Relaxed structures from a DFT study of the reaction In (adatom) + Ge (top layer) → In (top layer) + Ge (adatom) (incorporation of an adatom) on clean Ge(001)-2×1

They can include metastable forms and reference structures, such as a clean host or a free molecule. Learned potentials proposed many of the starting structures, and made any amorphous part.

A slab (Ge112H32In, net moment 1 μB), relaxed in r2SCAN+rVV10 with the first 64 atoms held:
145
Lattice="16.001 0 0 0 16.001 0 0 0 25" pbc="T T F"
H 2 0.829 6
H 6 0.829 6
H 10.001 0.829 6
H 14.001 0.829 6
H 2 3.171 6
H 6 3.171 6
H 10.001 3.171 6
H 14.001 3.171 6
H 2 4.829 6
H 6 4.829 6
H 10.001 4.829 6
H 14.001 4.829 6
H 2 7.171 6
H 6 7.171 6
H 10.001 7.171 6
H 14.001 7.171 6
H 2 8.83 6
H 6 8.83 6
H 10.001 8.83 6
H 14.001 8.83 6
H 2 11.172 6
H 6 11.172 6
H 10.001 11.172 6
H 14.001 11.172 6
H 2 12.83 6
H 6 12.83 6
H 10.001 12.83 6
H 14.001 12.83 6
H 2 15.172 6
H 6 15.172 6
H 10.001 15.172 6
H 14.001 15.172 6
Ge 2 2 7
Ge 6 2 7
Ge 10.001 2 7
Ge 14.001 2 7
Ge 2 6 7
Ge 6 6 7
Ge 10.001 6 7
Ge 14.001 6 7
Ge 2 10.001 7
Ge 6 10.001 7
Ge 10.001 10.001 7
Ge 14.001 10.001 7
Ge 2 14.001 7
Ge 6 14.001 7
Ge 10.001 14.001 7
Ge 14.001 14.001 7
Ge 0 2 8.414
Ge 4 2 8.414
Ge 8.001 2 8.414
Ge 12.001 2 8.414
Ge 0 6 8.414
Ge 4 6 8.414
Ge 8.001 6 8.414
Ge 12.001 6 8.414
Ge 0 10.001 8.414
Ge 4 10.001 8.414
Ge 8.001 10.001 8.414
Ge 12.001 10.001 8.414
Ge 0 14.001 8.414
Ge 4 14.001 8.414
Ge 8.001 14.001 8.414
Ge 12.001 14.001 8.414
Ge 4.047 0.006 9.807
Ge 7.985 0 9.823
Ge 12.063 -0.001 9.821
Ge 15.993 0.006 9.813
Ge 4.015 4.001 9.823
Ge 7.95 4.001 9.839
Ge 12.01 3.996 9.833
Ge 15.938 3.998 9.822
Ge 4.072 8.002 9.832
Ge 7.99 8.002 9.835
Ge 12.043 8.004 9.845
Ge 15.985 8 9.825
Ge 4.006 11.998 9.814
Ge 7.953 11.996 9.825
Ge 12.024 11.998 9.82
Ge 15.946 12 9.814
Ge 2.028 0.006 11.141
Ge 1.967 4.005 11.142
Ge 2.034 8 11.141
Ge 1.969 11.999 11.142
Ge 10.031 15.997 11.148
Ge 9.98 4.008 11.183
Ge 10.012 7.982 11.196
Ge 9.99 11.944 11.151
Ge 6.007 0.031 11.293
Ge 14.04 0.025 11.306
Ge 5.97 4.02 11.328
Ge 13.972 4.003 11.327
Ge 14.027 7.996 11.329
Ge 5.967 11.993 11.299
Ge 13.986 11.999 11.311
Ge 6.042 8.002 11.351
Ge 1.999 2.004 12.531
Ge 1.998 6.003 12.536
Ge 1.999 10 12.533
Ge 1.997 14.004 12.523
Ge 10.023 13.959 12.489
Ge 10.017 1.974 12.565
Ge 9.955 5.985 12.607
Ge 9.984 10.003 12.61
Ge 5.922 14.019 12.701
Ge 14.044 14.025 12.73
Ge 5.983 2.014 12.777
Ge 14 2.006 12.796
Ge 6.022 5.997 12.82
Ge 13.988 5.992 12.791
Ge 6.005 10.03 12.794
Ge 13.998 10.006 12.776
Ge 8.017 14.024 13.965
Ge 11.95 14.089 14.015
Ge 3.907 1.885 14.127
Ge 0.086 2.139 14.128
Ge 8.059 2.157 14.125
Ge 0.079 5.874 14.122
Ge 3.916 6.139 14.124
Ge 11.927 9.819 14.135
Ge 3.915 9.874 14.124
Ge 0.079 10.129 14.116
Ge 0.089 13.88 14.115
Ge 3.899 14.138 14.123
Ge 11.923 1.912 14.173
Ge 8.067 5.875 14.202
Ge 11.933 6.164 14.172
Ge 8.061 10.02 14.194
Ge 8.971 0.053 14.844
Ge 0.987 0.009 14.908
Ge 3.009 4.016 14.915
Ge 10.985 4.041 14.942
Ge 0.979 8.002 14.912
Ge 3.008 12.001 14.904
Ge 11.526 12.004 15.207
Ge 8.647 12.119 15.32
In 9.207 7.942 15.352
Ge 3.379 0.01 15.739
Ge 0.62 4.009 15.741
Ge 8.598 3.974 15.738
Ge 3.373 8.005 15.74
Ge 0.614 12.004 15.728
Ge 11.336 15.899 15.661
Ge 11.849 8.014 15.894
Ge 10.21 13.133 16.893

A slab (Ge112H32In, net moment 1 μB), relaxed in r2SCAN+rVV10 with the first 64 atoms held:
145
Lattice="16.001 0 0 0 16.001 0 0 0 25" pbc="T T F"
H 2 0.829 6
H 6 0.829 6
H 10.001 0.829 6
H 14.001 0.829 6
H 2 3.171 6
H 6 3.171 6
H 10.001 3.171 6
H 14.001 3.171 6
H 2 4.829 6
H 6 4.829 6
H 10.001 4.829 6
H 14.001 4.829 6
H 2 7.171 6
H 6 7.171 6
H 10.001 7.171 6
H 14.001 7.171 6
H 2 8.83 6
H 6 8.83 6
H 10.001 8.83 6
H 14.001 8.83 6
H 2 11.172 6
H 6 11.172 6
H 10.001 11.172 6
H 14.001 11.172 6
H 2 12.83 6
H 6 12.83 6
H 10.001 12.83 6
H 14.001 12.83 6
H 2 15.172 6
H 6 15.172 6
H 10.001 15.172 6
H 14.001 15.172 6
Ge 2 2 7
Ge 6 2 7
Ge 10.001 2 7
Ge 14.001 2 7
Ge 2 6 7
Ge 6 6 7
Ge 10.001 6 7
Ge 14.001 6 7
Ge 2 10.001 7
Ge 6 10.001 7
Ge 10.001 10.001 7
Ge 14.001 10.001 7
Ge 2 14.001 7
Ge 6 14.001 7
Ge 10.001 14.001 7
Ge 14.001 14.001 7
Ge 0 2 8.414
Ge 4 2 8.414
Ge 8.001 2 8.414
Ge 12.001 2 8.414
Ge 0 6 8.414
Ge 4 6 8.414
Ge 8.001 6 8.414
Ge 12.001 6 8.414
Ge 0 10.001 8.414
Ge 4 10.001 8.414
Ge 8.001 10.001 8.414
Ge 12.001 10.001 8.414
Ge 0 14.001 8.414
Ge 4 14.001 8.414
Ge 8.001 14.001 8.414
Ge 12.001 14.001 8.414
Ge 0.004 0.01 9.806
Ge 4.058 0.001 9.82
Ge 7.977 0.004 9.82
Ge 12.054 -0.001 9.818
Ge 4.012 4 9.821
Ge 7.955 3.997 9.844
Ge 12.011 3.996 9.834
Ge 15.938 3.999 9.824
Ge 4.064 8.001 9.826
Ge 8.001 8.001 9.84
Ge 12.051 8.002 9.841
Ge 15.974 8.006 9.835
Ge 4.006 11.999 9.813
Ge 7.943 11.994 9.828
Ge 12.019 11.999 9.816
Ge 15.955 11.995 9.804
Ge 2.032 0.003 11.147
Ge 1.968 4.005 11.143
Ge 2.029 8.004 11.143
Ge 9.982 11.938 11.147
Ge 1.969 11.999 11.141
Ge 10.017 15.982 11.14
Ge 9.985 3.988 11.199
Ge 10.032 7.997 11.199
Ge 6.021 0.002 11.325
Ge 14.045 0.034 11.28
Ge 5.968 4.002 11.324
Ge 13.969 4.013 11.332
Ge 6.034 7.997 11.333
Ge 5.958 11.995 11.306
Ge 13.996 11.981 11.283
Ge 14.014 8.028 11.353
Ge 2.004 2.005 12.532
Ge 1.993 6.004 12.533
Ge 1.998 10.003 12.537
Ge 1.978 14 12.528
Ge 9.905 13.96 12.487
Ge 10.028 1.943 12.58
Ge 9.971 5.989 12.603
Ge 10.038 9.993 12.616
Ge 14.062 14.015 12.659
Ge 5.986 2.004 12.789
Ge 14.023 2.004 12.786
Ge 5.999 5.993 12.799
Ge 13.989 6.011 12.793
Ge 6.008 10.007 12.788
Ge 13.965 10.043 12.821
Ge 5.957 13.99 12.767
Ge 11.932 14.052 13.845
Ge 3.905 1.875 14.137
Ge 0.095 2.14 14.127
Ge 8.072 2.135 14.135
Ge 0.08 5.886 14.122
Ge 3.908 6.136 14.124
Ge 3.917 9.878 14.126
Ge 0.073 10.146 14.12
Ge 8.08 10.242 14.096
Ge 8.032 13.802 14.102
Ge 0.056 13.879 14.12
Ge 3.885 14.125 14.119
Ge 11.958 1.936 14.174
Ge 8.055 5.878 14.158
Ge 11.941 6.215 14.184
Ge 11.915 10.003 14.247
Ge 0.967 0.001 14.907
Ge 3.008 4.011 14.916
Ge 0.976 8.018 14.911
Ge 2.994 11.997 14.917
Ge 8.873 15.961 14.887
Ge 11.008 4.084 14.957
In 9.214 8.042 15.259
Ge 11.09 12.118 15.382
Ge 11.294 15.892 15.491
Ge 0.617 4.015 15.739
Ge 3.37 8.008 15.737
Ge 0.592 12.012 15.74
Ge 3.357 15.994 15.739
Ge 8.621 3.998 15.759
Ge 8.561 12.03 15.812
Ge 11.826 8.086 15.905
Ge 12.625 13.834 16.312

A slab (Ge112H32In, net moment 1 μB), relaxed in r2SCAN+rVV10 with the first 64 atoms held:
145
Lattice="16.001 0 0 0 16.001 0 0 0 25" pbc="T T F"
H 2 0.829 6
H 6 0.829 6
H 10.001 0.829 6
H 14.001 0.829 6
H 2 3.171 6
H 6 3.171 6
H 10.001 3.171 6
H 14.001 3.171 6
H 2 4.829 6
H 6 4.829 6
H 10.001 4.829 6
H 14.001 4.829 6
H 2 7.171 6
H 6 7.171 6
H 10.001 7.171 6
H 14.001 7.171 6
H 2 8.83 6
H 6 8.83 6
H 10.001 8.83 6
H 14.001 8.83 6
H 2 11.172 6
H 6 11.172 6
H 10.001 11.172 6
H 14.001 11.172 6
H 2 12.83 6
H 6 12.83 6
H 10.001 12.83 6
H 14.001 12.83 6
H 2 15.172 6
H 6 15.172 6
H 10.001 15.172 6
H 14.001 15.172 6
Ge 2 2 7
Ge 6 2 7
Ge 10.001 2 7
Ge 14.001 2 7
Ge 2 6 7
Ge 6 6 7
Ge 10.001 6 7
Ge 14.001 6 7
Ge 2 10.001 7
Ge 6 10.001 7
Ge 10.001 10.001 7
Ge 14.001 10.001 7
Ge 2 14.001 7
Ge 6 14.001 7
Ge 10.001 14.001 7
Ge 14.001 14.001 7
Ge 0 2 8.414
Ge 4 2 8.414
Ge 8.001 2 8.414
Ge 12.001 2 8.414
Ge 0 6 8.414
Ge 4 6 8.414
Ge 8.001 6 8.414
Ge 12.001 6 8.414
Ge 0 10.001 8.414
Ge 4 10.001 8.414
Ge 8.001 10.001 8.414
Ge 12.001 10.001 8.414
Ge 0 14.001 8.414
Ge 4 14.001 8.414
Ge 8.001 14.001 8.414
Ge 12.001 14.001 8.414
Ge 3.992 0.01 9.805
Ge 7.944 0.001 9.818
Ge 12.024 0.007 9.816
Ge 15.941 0.001 9.815
Ge 4.054 3.993 9.816
Ge 7.994 3.997 9.834
Ge 12.044 3.995 9.839
Ge 15.986 3.998 9.816
Ge 4.034 8.006 9.843
Ge 7.966 8.004 9.845
Ge 12.004 8.005 9.847
Ge 15.937 8 9.822
Ge 4.042 11.996 9.799
Ge 7.995 12 9.825
Ge 12.054 11.994 9.832
Ge 15.99 12.001 9.814
Ge 1.964 0 11.145
Ge 2.026 4.003 11.139
Ge 1.972 8.002 11.141
Ge 2.03 12 11.138
Ge 9.982 15.996 11.136
Ge 10.019 4.014 11.201
Ge 9.975 8.029 11.222
Ge 10.026 11.939 11.178
Ge 5.95 0.028 11.278
Ge 13.981 -0.001 11.316
Ge 6.02 3.988 11.312
Ge 14.034 4 11.315
Ge 13.977 8 11.333
Ge 6.001 11.989 11.272
Ge 14.042 11.989 11.309
Ge 6.008 8.023 11.362
Ge 1.99 2.004 12.527
Ge 1.997 6 12.53
Ge 2.001 10.003 12.53
Ge 2.023 13.998 12.529
Ge 10.102 13.985 12.492
Ge 9.967 1.965 12.572
Ge 10.029 6.02 12.605
Ge 9.985 10.004 12.676
Ge 5.94 14.014 12.66
Ge 5.967 1.991 12.792
Ge 14.013 1.999 12.771
Ge 5.975 5.975 12.766
Ge 13.997 5.984 12.779
Ge 13.995 10.009 12.783
Ge 6.016 10.057 12.816
Ge 14.042 13.992 12.752
Ge 8.075 14.08 13.84
Ge 0.084 1.866 14.126
Ge 3.89 2.133 14.132
Ge 11.93 2.119 14.117
Ge 3.905 5.871 14.124
Ge 8.021 5.936 14.136
Ge 0.079 6.128 14.112
Ge 0.082 9.868 14.114
Ge 3.914 10.147 14.122
Ge 11.985 13.8 14.109
Ge 3.943 13.876 14.125
Ge 0.107 14.114 14.109
Ge 8.027 1.854 14.19
Ge 11.95 5.916 14.157
Ge 11.957 10.103 14.17
Ge 8.034 10.247 14.264
Ge 9.057 3.919 14.938
Ge 0.971 4.002 14.912
Ge 3.018 8.012 14.903
Ge 0.996 11.987 14.912
Ge 11.175 15.949 14.906
Ge 3.012 15.994 14.909
In 9.027 8.065 15.294
Ge 11.666 8 15.442
Ge 8.977 12.233 15.406
Ge 8.75 15.878 15.504
Ge 3.363 4.006 15.744
Ge 11.45 3.995 15.73
Ge 0.623 7.998 15.724
Ge 3.397 12.011 15.743
Ge 0.615 15.983 15.73
Ge 11.515 12.002 15.773
Ge 7.367 13.889 16.297
